Relaxed surfaces of CoFe2 (P-3m1)

Miller indices refer to the conventional cell with roughly a = 4.0 Å, c = 7.4 Å. A slab's termination, or an adsorbate's site, needn't be the most stable one. Unless it was free, the lattice is the bulk crystal's, which may come from another functional.

A (10-13) slab (15 Co and 30 Fe atoms, net moment 108.1 μB), relaxed in RPBE:
45
Lattice="4.0691 0 0 2.0345 12.9518 0 0 0 22.3082" pbc="T T F"
Fe 4.069 1.38 7.074
Fe 2.035 2.902 7.107
Fe 4.069 4.31 7.074
Fe 2.035 5.803 7.1
Fe 2.035 8.634 7.071
Fe 2.035 11.481 7.069
Co 4.069 7.197 7.202
Co 4.069 10.059 7.182
Co 4.069 12.931 7.174
Fe 4.069 0.006 9.127
Fe 2.035 1.437 9.096
Fe 4.069 2.886 9.106
Co 2.035 4.329 9.113
Fe 4.069 5.749 9.11
Co 2.035 7.199 9.124
Fe 4.069 8.632 9.123
Co 2.035 10.063 9.114
Fe 4.069 11.495 9.108
Fe 2.035 8.626 11.146
Fe 2.035 11.506 11.129
Fe 2.035 0.019 11.163
Co 4.069 1.456 11.151
Fe 2.035 2.886 11.154
Co 4.069 4.323 11.154
Fe 2.035 5.759 11.154
Co 4.069 7.189 11.157
Fe 4.069 10.091 11.179
Fe 4.069 0.013 13.186
Co 2.035 1.446 13.185
Fe 4.069 2.897 13.199
Co 2.035 4.316 13.196
Fe 4.069 5.759 13.203
Fe 2.035 7.208 13.212
Fe 4.069 8.639 13.181
Fe 2.035 10.102 13.201
Co 4.069 11.534 13.194
Co 4.069 1.448 15.106
Co 2.035 8.666 15.134
Co 2.035 11.538 15.126
Fe 2.035 0.011 15.237
Fe 2.035 2.842 15.208
Fe 4.069 4.336 15.234
Fe 2.035 5.743 15.202
Fe 4.069 7.266 15.234
Fe 4.069 10.116 15.24

A (10-13) slab with N added as an adsorbate (30 Co, 60 Fe and 1 N atoms, net moment 213.8 μB), relaxed in RPBE with the first 54 atoms held:
91
Lattice="8.1382 0 0 2.0345 12.9518 0 0 0 22.3082" pbc="T T F"
Fe 4.069 1.38 5.824
Fe 8.138 1.38 5.824
Fe 4.069 4.31 5.824
Fe 8.138 4.31 5.824
Fe 2.035 8.634 5.821
Fe 6.104 8.634 5.821
Fe 2.035 11.481 5.819
Fe 6.104 11.481 5.819
Fe 2.035 2.902 5.857
Fe 6.104 2.902 5.857
Fe 2.035 5.803 5.85
Fe 6.104 5.803 5.85
Co 4.069 10.059 5.932
Co 8.138 10.059 5.932
Co 4.069 12.931 5.924
Co 8.138 12.931 5.924
Co 4.069 7.197 5.952
Co 8.138 7.197 5.952
Fe 2.035 1.437 7.846
Fe 6.104 1.437 7.846
Fe 4.069 0.006 7.877
Fe 8.138 0.006 7.877
Fe 4.069 2.886 7.856
Fe 8.138 2.886 7.856
Co 2.035 4.329 7.863
Co 6.104 4.329 7.863
Fe 4.069 5.749 7.86
Fe 8.138 5.749 7.86
Co 2.035 7.199 7.874
Co 6.104 7.199 7.874
Fe 4.069 8.632 7.873
Fe 8.138 8.632 7.873
Co 2.035 10.063 7.864
Co 6.104 10.063 7.864
Fe 4.069 11.495 7.858
Fe 8.138 11.495 7.858
Fe 2.035 0.019 9.913
Fe 6.104 0.019 9.913
Co 4.069 1.456 9.901
Co 8.138 1.456 9.901
Fe 2.035 2.886 9.904
Fe 6.104 2.886 9.904
Co 4.069 4.323 9.904
Co 8.138 4.323 9.904
Fe 2.035 5.759 9.904
Fe 6.104 5.759 9.904
Co 4.069 7.189 9.907
Co 8.138 7.189 9.907
Fe 2.035 8.626 9.896
Fe 6.104 8.626 9.896
Fe 4.069 10.091 9.929
Fe 8.138 10.091 9.929
Fe 2.035 11.506 9.879
Fe 6.104 11.506 9.879
Fe 4.07 0.01 11.929
Fe 8.137 0.01 11.931
Co 2.039 1.439 11.927
Co 6.098 1.438 11.929
Fe 8.138 2.863 11.914
Fe 4.069 8.638 11.935
Fe 8.138 8.664 11.924
Fe 2.041 10.112 11.946
Fe 6.097 10.111 11.945
Co 4.069 11.54 11.94
Co 8.138 11.536 11.94
Fe 4.069 2.9 11.956
Co 2.03 4.31 11.957
Co 6.107 4.309 11.958
Fe 4.069 5.76 11.965
Fe 8.138 5.756 11.96
Fe 2.032 7.215 11.974
Fe 6.107 7.213 11.974
Co 8.139 1.428 13.844
Co 4.068 1.418 13.853
Co 2.074 8.713 13.885
Co 6.064 8.715 13.882
Co 2.039 11.545 13.871
Co 6.099 11.548 13.869
Fe 2.029 0.023 13.991
Fe 6.108 0.015 13.993
Fe 2.077 2.816 13.956
Fe 6.06 2.815 13.958
Fe 8.138 4.074 13.96
Fe 4.069 4.4 13.996
Fe 1.939 5.749 13.99
Fe 6.198 5.754 13.99
Fe 4.068 7.233 13.994
Fe 8.139 7.534 14.03
Fe 4.07 10.152 13.999
Fe 8.136 10.167 13.997
N 8.137 5.79 14.501

A (10-13) slab with N added as an adsorbate (30 Co, 60 Fe and 1 N atoms, net moment 213.7 μB), relaxed in RPBE with the first 54 atoms held:
91
Lattice="8.1382 0 0 2.0345 12.9518 0 0 0 22.3082" pbc="T T F"
Fe 4.069 1.38 5.824
Fe 8.138 1.38 5.824
Fe 4.069 4.31 5.824
Fe 8.138 4.31 5.824
Fe 2.035 8.634 5.821
Fe 6.104 8.634 5.821
Fe 2.035 11.481 5.819
Fe 6.104 11.481 5.819
Fe 2.035 2.902 5.857
Fe 6.104 2.902 5.857
Fe 2.035 5.803 5.85
Fe 6.104 5.803 5.85
Co 4.069 10.059 5.932
Co 8.138 10.059 5.932
Co 4.069 12.931 5.924
Co 8.138 12.931 5.924
Co 4.069 7.197 5.952
Co 8.138 7.197 5.952
Fe 2.035 1.437 7.846
Fe 6.104 1.437 7.846
Fe 4.069 0.006 7.877
Fe 8.138 0.006 7.877
Fe 4.069 2.886 7.856
Fe 8.138 2.886 7.856
Co 2.035 4.329 7.863
Co 6.104 4.329 7.863
Fe 4.069 5.749 7.86
Fe 8.138 5.749 7.86
Co 2.035 7.199 7.874
Co 6.104 7.199 7.874
Fe 4.069 8.632 7.873
Fe 8.138 8.632 7.873
Co 2.035 10.063 7.864
Co 6.104 10.063 7.864
Fe 4.069 11.495 7.858
Fe 8.138 11.495 7.858
Fe 2.035 0.019 9.913
Fe 6.104 0.019 9.913
Co 4.069 1.456 9.901
Co 8.138 1.456 9.901
Fe 2.035 2.886 9.904
Fe 6.104 2.886 9.904
Co 4.069 4.323 9.904
Co 8.138 4.323 9.904
Fe 2.035 5.759 9.904
Fe 6.104 5.759 9.904
Co 4.069 7.189 9.907
Co 8.138 7.189 9.907
Fe 2.035 8.626 9.896
Fe 6.104 8.626 9.896
Fe 4.069 10.091 9.929
Fe 8.138 10.091 9.929
Fe 2.035 11.506 9.879
Fe 6.104 11.506 9.879
Fe 4.074 0.008 11.932
Fe 8.129 0.007 11.933
Co 2.033 1.425 11.92
Co 6.102 1.454 11.938
Co 2.033 4.327 11.911
Fe 2.033 7.236 11.936
Fe 4.073 8.647 11.928
Fe 8.131 8.646 11.927
Fe 2.033 10.103 11.948
Fe 6.102 10.105 11.945
Co 4.067 11.531 11.939
Co 8.137 11.532 11.942
Fe 4.056 2.896 11.965
Fe 8.148 2.895 11.965
Co 6.102 4.316 11.961
Fe 4.06 5.762 11.974
Fe 8.144 5.76 11.973
Fe 6.102 7.201 11.974
Co 4.099 1.42 13.852
Co 8.102 1.42 13.854
Co 2.032 8.679 13.873
Co 6.101 8.697 13.884
Co 2.027 11.534 13.871
Co 6.105 11.534 13.869
Fe 2.032 2.64 14.004
Fe 6.101 2.885 13.97
Fe 3.946 4.341 14.032
Fe 8.256 4.344 14.031
Fe 6.101 5.689 13.971
Fe 2.032 5.98 13.964
Fe 4.101 7.295 13.989
Fe 8.101 7.294 13.986
Fe 4.063 10.12 13.995
Fe 8.139 10.113 13.994
Fe 4.068 12.928 13.981
Fe 8.135 12.946 13.994
N 2.033 4.326 14.67

A (10-13) slab (30 Co and 60 Fe atoms, net moment 215.1 μB), relaxed in RPBE with the first 54 atoms held:
90
Lattice="8.1382 0 0 2.0345 12.9518 0 0 0 22.3082" pbc="T T F"
Fe 4.069 1.38 5.824
Fe 8.138 1.38 5.824
Fe 4.069 4.31 5.824
Fe 8.138 4.31 5.824
Fe 2.035 8.634 5.821
Fe 6.104 8.634 5.821
Fe 2.035 11.481 5.819
Fe 6.104 11.481 5.819
Fe 2.035 2.902 5.857
Fe 6.104 2.902 5.857
Fe 2.035 5.803 5.85
Fe 6.104 5.803 5.85
Co 4.069 10.059 5.932
Co 8.138 10.059 5.932
Co 4.069 12.931 5.924
Co 8.138 12.931 5.924
Co 4.069 7.197 5.952
Co 8.138 7.197 5.952
Fe 2.035 1.437 7.846
Fe 6.104 1.437 7.846
Fe 4.069 0.006 7.877
Fe 8.138 0.006 7.877
Fe 4.069 2.886 7.856
Fe 8.138 2.886 7.856
Co 2.035 4.329 7.863
Co 6.104 4.329 7.863
Fe 4.069 5.749 7.86
Fe 8.138 5.749 7.86
Co 2.035 7.199 7.874
Co 6.104 7.199 7.874
Fe 4.069 8.632 7.873
Fe 8.138 8.632 7.873
Co 2.035 10.063 7.864
Co 6.104 10.063 7.864
Fe 4.069 11.495 7.858
Fe 8.138 11.495 7.858
Fe 2.035 0.019 9.913
Fe 6.104 0.019 9.913
Co 4.069 1.456 9.901
Co 8.138 1.456 9.901
Fe 2.035 2.886 9.904
Fe 6.104 2.886 9.904
Co 4.069 4.323 9.904
Co 8.138 4.323 9.904
Fe 2.035 5.759 9.904
Fe 6.104 5.759 9.904
Co 4.069 7.189 9.907
Co 8.138 7.189 9.907
Fe 2.035 8.626 9.896
Fe 6.104 8.626 9.896
Fe 4.069 10.091 9.929
Fe 8.138 10.091 9.929
Fe 2.035 11.506 9.879
Fe 6.104 11.506 9.879
Fe 4.069 0.013 11.936
Fe 8.139 0.013 11.936
Co 2.035 1.446 11.935
Co 6.104 1.446 11.935
Fe 4.069 2.897 11.949
Fe 8.138 2.898 11.95
Co 2.035 4.317 11.946
Co 6.103 4.317 11.946
Fe 4.069 8.641 11.932
Fe 8.138 8.64 11.931
Co 4.069 11.534 11.945
Co 8.139 11.535 11.945
Fe 4.069 5.76 11.953
Fe 8.138 5.76 11.954
Fe 2.035 7.208 11.961
Fe 6.104 7.208 11.961
Fe 2.035 10.102 11.951
Fe 6.104 10.102 11.951
Co 4.069 1.448 13.854
Co 8.138 1.448 13.854
Co 2.034 8.667 13.88
Co 6.105 8.667 13.88
Co 2.035 11.538 13.873
Co 6.104 11.538 13.873
Fe 2.034 0.012 13.989
Fe 6.104 0.011 13.99
Fe 2.034 2.842 13.958
Fe 6.104 2.842 13.958
Fe 4.069 4.334 13.979
Fe 8.138 4.337 13.981
Fe 2.036 5.745 13.951
Fe 6.103 5.745 13.951
Fe 4.07 7.267 13.984
Fe 8.139 7.266 13.983
Fe 4.069 10.117 13.992
Fe 8.138 10.117 13.992
